Relaxed structures from a DFT study of these cases:
- (ethylcyclopentadienyl)(pyrrolyl)ruthenium adsorbed on amorphous Si3N4 with 4.3 NH2 and 4.3 NH per nm²
- the reaction N-H* + Ru(EtCp)(NC4H4) → N-Ru(EtCp)* + pyrrole (Ru(EtCp)(NC4H4) = (ethylcyclopentadienyl)(pyrrolyl)ruthenium) on amorphous Si3N4 with 4.3 NH2 and 4.3 NH per nm²
- the reaction N-H* + Ru(EtCp)(NC4H4) → N-Ru(NC4H4)* + EtCpH (Ru(EtCp)(NC4H4) = (ethylcyclopentadienyl)(pyrrolyl)ruthenium) on amorphous Si3N4 with 4.3 NH2 and 4.3 NH per nm²

They can include metastable forms and reference structures, such as a clean host or a free molecule. Learned potentials proposed many of the starting structures, and made any amorphous part.

A slab (C11H41N47RuSi31), relaxed in r2SCAN+rVV10 with the first 39 atoms held:
131
Lattice="10.7284 0 0 0.5929 10.8538 0 0 0 32.5" pbc="T T F"
H 2.188 4.547 6
H 5.754 2.33 6.18
H 10.494 4.261 6.169
H 3.997 7.335 6.398
H 6.981 8.052 6.418
H 3.483 2.948 6.589
H 6.258 10.457 6.727
H 5.228 4.859 6.786
Si 1.007 4.577 6.898
H 1.956 8.568 7.009
H 10.335 1.802 7.179
N 3.734 6.919 7.282
Si 5.192 1.868 7.478
N 3.711 2.662 7.536
N 8.811 6.255 7.483
H 2.967 10.382 7.474
N 5.474 0.144 7.553
H 8.732 0.884 7.606
H 11.187 8.916 7.608
N 0.959 6.191 7.706
Si 7.428 7.49 7.714
N 8.138 0.096 7.828
Si 4.791 5.75 7.882
Si 2.231 7.385 7.867
N 10.335 8.554 8.019
N 1.193 3.546 8.275
Si 10.277 6.88 8.401
N 3.258 10.443 8.433
Si 10.619 2.415 8.501
N 6.178 6.616 8.522
Si 6.697 0.455 8.707
N 6.376 2.136 8.839
Si 2.889 3.427 8.774
Si 9.291 9.658 8.783
Si 8.696 4.95 8.914
N 7.897 8.588 8.904
N 9.094 3.269 8.985
N 3.942 4.813 9.137
N 2.371 7.853 9.543
Si 2.263 0.794 9.615
N 0.543 1.138 9.559
Si 3.485 9.262 9.632
Si 7.495 3.028 9.836
N 9.801 5.961 9.786
N 7.276 4.742 9.895
N 3.09 2.254 9.984
N 4.98 8.63 10.004
Si 6.64 8.92 10.041
Si 6.426 6.203 10.219
N 7.105 10.533 10.344
N 9.649 10.52 10.314
Si 3.928 5.095 10.823
N 3.422 10.559 10.815
Si 10.53 0.265 10.896
Si 1.961 7.075 11.105
N 7.032 7.596 11.105
N 2.306 5.347 11.293
N 5.012 6.287 11.251
N 7.786 2.443 11.445
Si 10.023 5.753 11.448
Si 8.427 10.345 11.512
Si 3.667 2.446 11.604
N 4.644 3.79 11.588
Si 4.706 7.948 11.621
N 0.966 9.682 11.618
N 10.505 4.116 11.827
N 11.105 7.056 11.754
N 3.034 7.992 12.149
N 4.742 1.269 12.24
N 10.49 1.36 12.261
Si 9.421 2.759 12.277
Si 1.434 4.234 12.342
Si 4.377 10.71 12.272
Si 10.637 8.577 12.429
N 8.962 8.869 12.371
Si 6.455 1.779 12.548
N 2.218 2.701 12.532
H 5.115 3.994 12.467
N 8.72 6.032 12.516
Si 7.917 7.521 12.552
N 5.252 9.28 12.602
Si 2.141 9.37 12.849
N 7.388 0.392 12.902
Si 1.28 1.413 13.217
H 8.563 5.348 13.249
N 2.935 10.845 13.33
H 5.763 9.115 13.465
H 7.884 10.687 13.737
N 6.175 2.89 13.817
N 9 3.162 13.88
N 0.862 8.804 13.881
N 1.387 4.932 13.98
N 7.043 7.652 14.043
H 0.513 5.432 14.134
H 2.119 5.633 14.07
H 6.917 3.432 14.235
H 6.456 6.858 14.276
H 5.404 2.72 14.443
H 9.613 3.738 14.449
H 8.547 2.489 14.48
H 0.968 8.131 14.626
H 7.655 7.808 14.837
N 0.861 1.847 14.872
H 3.339 7.007 14.88
H 10.587 1.896 15.029
H 4.44 4.574 15.206
H 1.23 1.142 15.503
Ru 1.741 3.73 15.835
H 10.349 6.286 15.753
H 4.066 1.989 15.887
H 4.806 6.999 15.853
C 3.746 7.26 15.864
C 3.813 4.216 16.014
H 3.678 8.345 15.97
C 9.827 5.423 16.147
N 10.463 4.218 16.297
C 3.618 2.851 16.366
C 8.531 5.353 16.646
H 7.815 6.16 16.702
C 9.57 3.387 16.917
C 3.028 5.052 16.901
C 3.027 6.549 17.004
C 8.365 4.041 17.139
H 1.993 6.901 17.083
H 9.855 2.379 17.185
C 2.708 2.802 17.489
H 7.491 3.633 17.625
C 2.354 4.152 17.796
H 3.51 6.838 17.946
H 2.395 1.92 18.028
H 1.647 4.453 18.556
